Relaxed point defects in SnPbCa2Te4 (R-3m)

Each is one defect in a periodic cell, named by the atoms that it adds and removes. Nearby atoms may have rearranged, and its site needn't be the most stable one. Unless it was free, the lattice is the bulk crystal's, which may come from another functional.

Ca in place of one Te atom (Ca15Pb7Sn7Te27, charge -1, atomic moments summing to 0.5 μB), relaxed in r2SCAN+rVV10:
56
Lattice="-11.2848 -3.9092 0 -9.0279 7.8184 0 -2.257 -1.3031 -14.8903" pbc="T T T"
Sn -11.47 6.369 -14.787
Sn -6.566 -1.354 -14.709
Te -15.773 1.329 -13.063
Te -11.281 1.269 -13.077
Te -13.565 -2.613 -13.036
Te -9.039 -2.616 -13.042
Te -20.315 1.305 -13.045
Te -6.782 1.318 -13.043
Sn -13.54 5.208 -13.034
Ca -11.291 -3.913 -11.231
Ca -18.043 0.036 -11.24
Ca -13.545 -0.002 -11.228
Ca -9.044 0.002 -11.232
Ca -4.546 0.048 -11.194
Ca -15.802 3.924 -11.194
Ca -11.27 3.87 -11.235
Te -15.801 -1.271 -9.386
Te -11.28 -1.299 -9.396
Te -6.789 -1.283 -9.381
Te -18.058 2.613 -9.39
Te -13.535 2.599 -9.383
Te -9.009 2.611 -9.403
Te -11.302 6.516 -9.424
Pb -13.544 -2.606 -7.464
Pb -11.291 1.306 -7.455
Pb -6.787 1.316 -7.455
Pb -13.547 5.205 -7.466
Pb -9.034 5.228 -7.468
Pb -9.031 -2.592 -7.445
Pb -15.793 1.316 -7.44
Te -11.296 -3.911 -5.52
Te -13.543 -0.007 -5.514
Te -9.029 -0.002 -5.523
Te -4.519 0.008 -5.538
Te -15.802 3.916 -5.512
Te -11.305 3.918 -5.526
Te -6.792 3.926 -5.524
Ca -11.267 -1.304 -3.674
Ca -6.729 -1.28 -3.667
Ca -18.065 2.617 -3.683
Ca -13.54 2.613 -3.684
Ca -9.051 2.612 -3.702
Ca -4.534 2.602 -3.686
Ca -11.303 6.536 -3.691
Te -8.95 -2.581 -1.92
Te -15.797 1.307 -1.884
Te -11.288 1.291 -1.862
Te -2.257 1.332 -1.89
Te -6.833 1.362 -1.914
Te -9.043 5.219 -1.886
Te -13.502 5.208 -1.842
Sn -8.969 -0.059 -0.054
Sn -15.856 3.937 -0.054
Sn -6.763 3.857 -0.055
Sn -13.518 -0.024 -0.016
Ca -11.249 3.874 -0.048

Ca in place of one Te atom (Ca15Pb7Sn7Te27, charge -3, atomic moments summing to 0.4 μB), relaxed in r2SCAN+rVV10:
56
Lattice="-11.2848 -3.9092 0 -9.0279 7.8184 0 -2.257 -1.3031 -14.8903" pbc="T T T"
Sn -13.499 2.619 -14.836
Te -13.517 -2.664 -13.054
Te -9.044 -2.72 -13.113
Te -11.312 1.304 -13.082
Te -6.551 1.37 -13.102
Te -20.426 1.34 -13.003
Te -15.788 1.288 -13.012
Te -13.587 5.32 -12.955
Ca -8.74 -0.019 -11.549
Ca -13.496 -0.11 -11.202
Ca -18.186 0.042 -11.25
Ca -15.871 3.904 -11.155
Ca -11.451 3.915 -11.218
Ca -11.331 -3.945 -11.113
Ca -4.383 0.144 -10.968
Te -9.307 2.415 -9.841
Te -10.554 -1.407 -9.744
Te -13.64 2.502 -9.452
Te -6.697 -1.301 -9.416
Te -16.306 -1.225 -9.269
Te -18.072 2.557 -9.335
Pb -13.401 -2.115 -8.831
Pb -9.014 4.619 -7.855
Pb -13.519 5.116 -7.877
Pb -11.947 0.422 -7.691
Pb -7.368 1.852 -7.468
Pb -8.94 -2.612 -7.356
Ca -2.04 -0.806 -7.187
Pb -15.865 1.196 -7.248
Te -4.495 -0.033 -5.482
Te -11.243 4.022 -5.524
Te -9.134 -0.037 -5.436
Te -15.761 3.903 -5.438
Te -11.142 -3.9 -5.309
Te -13.631 0.088 -5.176
Te -6.584 3.944 -5.148
Ca -6.762 -1.267 -3.777
Ca -9.036 2.646 -3.779
Ca -11.31 -1.289 -3.654
Ca -13.464 2.729 -3.699
Ca -4.455 2.459 -3.63
Ca -17.97 2.645 -3.591
Ca -11.276 6.522 -3.609
Te -8.999 -2.569 -1.803
Te -15.707 1.303 -1.796
Te -6.792 1.302 -1.823
Te -2.231 1.294 -1.769
Te -11.208 1.399 -1.841
Te -8.982 5.195 -1.792
Te -13.564 5.251 -1.8
Sn -11.288 -3.888 -0.002
Sn -9.035 -0.005 -0.011
Sn -4.521 -0.005 -0.002
Sn -13.444 0.07 -0.021
Sn -15.769 3.864 -0.006
Sn -6.728 3.927 -0.021

Pb in place of one Te atom (Ca14Pb8Sn7Te27, charge -2), loosely relaxed in r2SCAN+rVV10:
56
Lattice="-11.2848 -3.9092 0 -9.0279 7.8184 0 -2.257 -1.3031 -14.8903" pbc="T T T"
Sn -6.547 -1.426 -14.692
Sn -13.554 2.88 -14.684
Sn -11.504 6.397 -14.7
Te -13.548 -2.581 -13.031
Te -9.062 -2.622 -13.044
Te -20.301 1.306 -13.042
Te -15.822 1.28 -13.044
Te -11.272 1.281 -13.039
Te -6.792 1.322 -13.039
Pb -13.545 5.221 -12.925
Ca -11.294 -3.912 -11.235
Ca -18.061 0.003 -11.232
Ca -13.549 0.009 -11.238
Ca -9.023 -0.001 -11.24
Ca -4.527 0.029 -11.229
Ca -15.822 3.897 -11.242
Ca -11.264 3.9 -11.236
Te -15.791 -1.278 -9.382
Te -11.278 -1.295 -9.398
Te -6.785 -1.295 -9.38
Te -18.062 2.61 -9.387
Te -13.538 2.605 -9.388
Te -9.014 2.601 -9.383
Te -11.279 6.528 -9.382
Pb -13.535 -2.609 -7.459
Pb -11.303 1.299 -7.453
Pb -13.548 5.212 -7.47
Pb -9.026 5.222 -7.457
Pb -9.023 -2.594 -7.45
Pb -15.791 1.308 -7.434
Pb -6.781 1.302 -7.449
Te -11.289 -3.925 -5.533
Te -13.554 -0.011 -5.516
Te -9.032 -0.002 -5.54
Te -4.505 0.001 -5.532
Te -15.792 3.919 -5.514
Te -11.311 3.908 -5.534
Te -6.785 3.914 -5.518
Ca -11.264 -1.338 -3.678
Ca -6.75 -1.265 -3.672
Ca -18.051 2.624 -3.681
Ca -13.527 2.599 -3.669
Ca -9.072 2.618 -3.678
Ca -4.536 2.597 -3.675
Ca -11.286 6.516 -3.676
Te -8.949 -2.585 -1.911
Te -11.296 1.219 -1.925
Te -15.796 1.307 -1.88
Te -2.26 1.312 -1.902
Te -6.836 1.368 -1.919
Te -13.531 5.212 -1.893
Te -9.012 5.234 -1.901
Sn -9.027 0.004 -0.098
Sn -13.495 0.006 -0.047
Sn -15.829 3.947 -0.046
Sn -6.802 3.872 -0.044

Pb in place of one Te atom (Ca14Pb8Sn7Te27, charge -1, atomic moments summing to 0.6 μB), relaxed in r2SCAN+rVV10:
56
Lattice="-11.2848 -3.9092 0 -9.0279 7.8184 0 -2.257 -1.3031 -14.8903" pbc="T T T"
Sn -6.588 -1.357 -14.689
Sn -13.522 2.802 -14.677
Sn -11.464 6.441 -14.718
Te -13.541 -2.599 -13.05
Te -9.047 -2.606 -13.055
Te -20.316 1.313 -13.055
Te -15.8 1.286 -13.056
Te -11.29 1.283 -13.064
Te -6.799 1.309 -13.059
Pb -13.547 5.219 -12.955
Ca -11.288 -3.91 -11.228
Ca -18.066 0.01 -11.232
Ca -13.546 0.004 -11.222
Ca -9.028 -0.008 -11.227
Ca -4.536 0.065 -11.213
Ca -15.834 3.885 -11.209
Ca -11.248 3.874 -11.216
Te -15.8 -1.272 -9.39
Te -11.279 -1.299 -9.401
Te -6.778 -1.3 -9.396
Te -18.067 2.603 -9.389
Te -13.536 2.607 -9.393
Te -9.011 2.595 -9.395
Te -11.299 6.518 -9.422
Pb -13.538 -2.611 -7.462
Pb -11.301 1.295 -7.45
Pb -13.549 5.211 -7.468
Pb -9.039 5.215 -7.456
Pb -9.027 -2.594 -7.447
Pb -15.791 1.317 -7.434
Pb -6.775 1.293 -7.446
Te -11.295 -3.921 -5.527
Te -13.548 -0.012 -5.513
Te -9.03 -0.002 -5.523
Te -4.51 -0.002 -5.527
Te -15.798 3.914 -5.515
Te -11.308 3.902 -5.527
Te -6.786 3.911 -5.524
Ca -11.269 -1.321 -3.678
Ca -6.75 -1.282 -3.673
Ca -18.058 2.616 -3.687
Ca -13.537 2.608 -3.675
Ca -9.053 2.618 -3.679
Ca -4.53 2.599 -3.685
Ca -11.289 6.513 -3.677
Te -8.972 -2.588 -1.899
Te -15.799 1.303 -1.875
Te -11.292 1.273 -1.88
Te -6.801 1.339 -1.892
Te -2.268 1.321 -1.886
Te -13.528 5.206 -1.877
Te -9.019 5.222 -1.891
Sn -13.507 0.003 -0.053
Sn -9.014 -0.007 -0.083
Sn -15.818 3.947 -0.061
Sn -6.799 3.899 -0.067

Sn in place of one Te atom (Ca14Pb7Sn8Te27, charge -2), relaxed in r2SCAN+rVV10:
56
Lattice="-11.2848 -3.9092 0 -9.0279 7.8184 0 -2.257 -1.3031 -14.8903" pbc="T T T"
Sn -6.538 -1.429 -14.686
Sn -13.553 2.882 -14.685
Sn -11.508 6.394 -14.698
Te -13.549 -2.586 -13.029
Te -9.057 -2.62 -13.04
Te -20.308 1.304 -13.036
Te -15.82 1.285 -13.04
Te -11.275 1.283 -13.034
Te -6.787 1.32 -13.033
Sn -13.544 5.218 -12.986
Ca -11.29 -3.913 -11.231
Ca -18.06 0.003 -11.228
Ca -13.55 0.006 -11.234
Ca -9.024 0.002 -11.237
Ca -4.526 0 -11.235
Ca -15.799 3.911 -11.245
Ca -11.29 3.914 -11.24
Te -15.792 -1.288 -9.386
Te -11.278 -1.295 -9.396
Te -6.786 -1.294 -9.378
Te -18.053 2.613 -9.388
Te -13.539 2.602 -9.384
Te -9.026 2.609 -9.389
Te -11.278 6.53 -9.379
Pb -13.537 -2.605 -7.457
Pb -11.301 1.3 -7.452
Pb -6.785 1.307 -7.455
Pb -13.548 5.21 -7.467
Pb -9.021 5.224 -7.461
Pb -9.024 -2.597 -7.448
Pb -15.793 1.303 -7.439
Te -11.289 -3.925 -5.531
Te -13.554 -0.01 -5.513
Te -9.032 -0.002 -5.538
Te -4.51 0.003 -5.532
Te -15.791 3.917 -5.515
Te -11.307 3.91 -5.534
Te -6.784 3.914 -5.516
Ca -11.265 -1.337 -3.678
Ca -6.751 -1.266 -3.671
Ca -18.05 2.625 -3.68
Ca -13.525 2.599 -3.669
Ca -9.073 2.617 -3.678
Ca -4.534 2.597 -3.673
Ca -11.286 6.518 -3.674
Te -8.95 -2.583 -1.91
Te -11.294 1.22 -1.923
Te -15.797 1.308 -1.878
Te -2.259 1.312 -1.899
Te -6.841 1.37 -1.922
Te -13.533 5.212 -1.891
Te -9.01 5.232 -1.899
Sn -9.026 0.004 -0.098
Sn -13.494 0.008 -0.045
Sn -15.833 3.947 -0.043
Sn -6.8 3.867 -0.04

Sn in place of one Te atom (Ca14Pb7Sn8Te27, charge -1, atomic moments summing to 0.6 μB), relaxed in r2SCAN+rVV10:
56
Lattice="-11.2848 -3.9092 0 -9.0279 7.8184 0 -2.257 -1.3031 -14.8903" pbc="T T T"
Sn -6.573 -1.372 -14.68
Sn -13.53 2.822 -14.667
Sn -11.47 6.435 -14.709
Te -9.041 -2.601 -13.054
Te -20.319 1.313 -13.053
Te -15.799 1.292 -13.056
Te -11.296 1.291 -13.063
Te -6.794 1.304 -13.061
Te -13.542 -2.605 -13.048
Sn -13.542 5.221 -13.013
Ca -11.285 -3.91 -11.226
Ca -18.065 0.009 -11.232
Ca -13.549 0.001 -11.222
Ca -9.029 -0.003 -11.225
Ca -4.533 0.033 -11.217
Ca -15.807 3.903 -11.217
Ca -11.271 3.891 -11.221
Te -15.802 -1.282 -9.394
Te -11.279 -1.299 -9.4
Te -6.78 -1.297 -9.389
Te -18.056 2.607 -9.395
Te -13.536 2.602 -9.388
Te -9.019 2.604 -9.399
Te -11.292 6.521 -9.409
Pb -13.542 -2.608 -7.46
Pb -13.548 5.209 -7.464
Pb -9.033 5.218 -7.458
Pb -9.027 -2.598 -7.446
Pb -15.794 1.31 -7.437
Pb -11.298 1.296 -7.449
Pb -6.78 1.297 -7.449
Te -11.295 -3.921 -5.526
Te -13.548 -0.011 -5.511
Te -9.03 -0.002 -5.523
Te -4.513 -0.001 -5.527
Te -15.797 3.912 -5.514
Te -11.305 3.903 -5.529
Te -6.787 3.91 -5.521
Ca -11.271 -1.323 -3.678
Ca -6.751 -1.283 -3.674
Ca -18.059 2.617 -3.685
Ca -13.534 2.607 -3.676
Ca -9.055 2.616 -3.678
Ca -4.531 2.599 -3.684
Ca -11.29 6.513 -3.679
Te -8.972 -2.586 -1.895
Te -15.799 1.303 -1.871
Te -11.292 1.267 -1.88
Te -6.804 1.337 -1.891
Te -2.269 1.318 -1.881
Te -13.531 5.205 -1.875
Te -9.021 5.223 -1.885
Sn -13.502 0.005 -0.052
Sn -9.017 -0.007 -0.086
Sn -15.821 3.949 -0.058
Sn -6.8 3.892 -0.065

Te in place of one Ca atom (Ca31Pb16Sn16Te65, charge +2), relaxed in r2SCAN+rVV10:
128
Lattice="-18.0557 0 0 -9.0279 -15.6367 0 -9.0279 5.2122 14.8903" pbc="T T T"
Sn -18.058 -15.595 0.011
Sn -13.522 -15.63 0
Sn -11.276 -11.743 0
Sn -22.528 -7.836 0.021
Sn -13.582 -7.837 0.021
Sn -0.001 0.002 0.003
Sn -9.025 -7.859 0.065
Sn -11.324 -3.888 0.064
Sn -6.736 -3.883 0.068
Te -18.053 -13.072 1.829
Te -20.335 -9.1 1.819
Te -15.773 -9.098 1.821
Te -11.291 -9.104 1.842
Te -6.766 -9.104 1.84
Te -13.533 -5.216 1.841
Te -4.524 -5.215 1.841
Te -11.274 -1.305 1.84
Te -6.782 -1.303 1.842
Te -22.561 -13.025 1.854
Te -13.551 -13.019 1.857
Te -9.028 -13.021 1.852
Te -18.055 -5.213 1.85
Te -9.028 -5.208 1.858
Te -15.794 -1.303 1.853
Te -2.261 -1.3 1.853
Ca -24.833 -14.334 3.687
Ca -11.28 -14.333 3.689
Ca -22.585 -10.429 3.696
Ca -18.056 -10.423 3.699
Ca -13.529 -10.423 3.7
Ca -9.03 -10.424 3.696
Ca -20.322 -6.491 3.695
Ca -15.794 -6.489 3.699
Ca -11.28 -6.51 3.705
Ca -6.781 -6.51 3.703
Ca -18.057 -2.6 3.688
Ca -13.546 -2.602 3.699
Ca -9.03 -2.611 3.704
Ca -4.514 -2.602 3.697
Ca -11.298 1.285 3.698
Ca -6.759 1.29 3.701
Te -24.83 -11.734 5.516
Te -20.323 -11.735 5.521
Te -15.793 -11.732 5.526
Te -11.287 -11.734 5.518
Te -22.568 -7.824 5.5
Te -18.059 -7.792 5.516
Te -13.55 -7.818 5.506
Te -9.031 -7.823 5.51
Te -20.314 -3.9 5.515
Te -15.805 -3.898 5.521
Te -11.293 -3.905 5.511
Te -6.77 -3.907 5.51
Te -18.057 0 5.509
Te -13.552 0.003 5.519
Te -9.029 0.003 5.509
Te -4.509 0.003 5.519
Pb -27.086 -13.019 7.43
Pb -22.555 -13.024 7.443
Pb -13.558 -13.023 7.443
Pb -24.836 -9.112 7.448
Pb -22.582 -5.213 7.447
Pb -18.059 -5.224 7.448
Pb -9.03 -5.21 7.449
Pb -20.323 -1.306 7.425
Pb -15.789 -1.302 7.43
Pb -20.327 -9.116 7.468
Pb -15.79 -9.114 7.47
Pb -11.281 -9.109 7.45
Pb -13.532 -5.208 7.452
Pb -24.833 -1.314 7.452
Pb -11.279 -1.311 7.453
Pb -9.028 2.599 7.471
Te -31.603 -10.423 9.381
Te -27.085 -10.422 9.385
Te -22.566 -10.423 9.381
Te -18.056 -10.42 9.384
Te -29.343 -6.513 9.384
Te -24.825 -6.515 9.381
Te -20.311 -6.517 9.382
Te -15.802 -6.514 9.385
Te -27.083 -2.601 9.384
Te -22.566 -2.605 9.385
Te -13.544 -2.6 9.391
Te -24.825 1.307 9.383
Te -11.284 1.309 9.386
Te -18.055 -2.53 9.47
Te -20.242 1.267 9.464
Te -15.868 1.272 9.465
Ca -29.36 -11.705 11.191
Ca -24.811 -11.7 11.195
Ca -31.597 -7.817 11.198
Ca -27.084 -7.812 11.188
Ca -22.573 -7.816 11.198
Ca -18.058 -7.819 11.205
Ca -29.338 -3.908 11.189
Ca -24.83 -3.911 11.187
Ca -20.324 -3.936 11.195
Ca -15.787 -3.934 11.199
Ca -27.083 -0.001 11.2
Ca -22.59 0.003 11.193
Ca -13.52 0.01 11.196
Ca -24.829 3.911 11.204
Ca -11.285 3.914 11.205
Te -18.057 -0.002 11.349
Te -33.855 -9.121 13.039
Te -29.334 -9.12 13.047
Te -24.837 -9.115 13.048
Te -20.318 -9.12 13.042
Te -31.59 -5.211 13.049
Te -27.086 -5.213 13.038
Te -22.58 -5.209 13.049
Te -18.058 -5.213 13.045
Te -29.344 -1.311 13.048
Te -24.825 -1.314 13.045
Te -20.272 -1.286 13.01
Te -15.843 -1.281 13.007
Te -27.087 2.603 13.039
Te -22.569 2.603 13.043
Te -18.057 2.568 13.008
Te -13.547 2.609 13.044
Sn -31.62 -10.423 14.888
Sn -29.359 -6.524 14.857
Sn -24.81 -6.521 14.858
Sn -15.808 -6.534 14.888
Sn -27.083 -2.586 14.855
Sn -24.841 1.322 14.886
Sn -11.275 1.325 14.888
